Relaxed crystal structures

MgSnSb2 (P-4m2), relaxed in r2SCAN+rVV10:
{"group": "P-4m2", "cell": {"a": 4.575, "c": 6.543}, "sites": [["Sn", "1a", 0, 0, 0], ["Mg", "1c", 0.5, 0.5, 0.5], ["Sb", "2g", 0, 0.5, 0.2577]]}

MgSnSb2 (P-42c), relaxed in r2SCAN+rVV10:
{"group": "P-42c", "cell": {"a": 6.525, "c": 12.885}, "sites": [["Sn", "2e", 0, 0, 0], ["Sn", "2b", 0.5, 0, 0.25], ["Mg", "2f", 0.5, 0.5, 0], ["Mg", "2d", 0, 0.5, 0.25], ["Sb", "8n", 0.2533, 0.2548, 0.1245]]}

MgSnSb2 (Pna21), relaxed in r2SCAN+rVV10:
{"group": "Pna2_1", "cell": {"a": 7.915, "b": 9.207, "c": 7.546}, "sites": [["Sn", "4a", 0.079, 0.1269, 0], ["Mg", "4a", 0.092, 0.6228, -0.0004], ["Sb", "4a", 0.0752, 0.1278, 0.3749], ["Sb", "4a", 0.0858, 0.6224, 0.3732]]}

MnSnAs2 (I-42d), relaxed in r2SCAN+rVV10:
{"group": "I-42d", "cell": {"a": 5.96, "c": 11.71}, "sites": [["As", "8d", 0.2639, 0.25, 0.125], ["Sn", "4a", 0, 0, 0], ["Mn", "4b", 0, 0, 0.5]]}
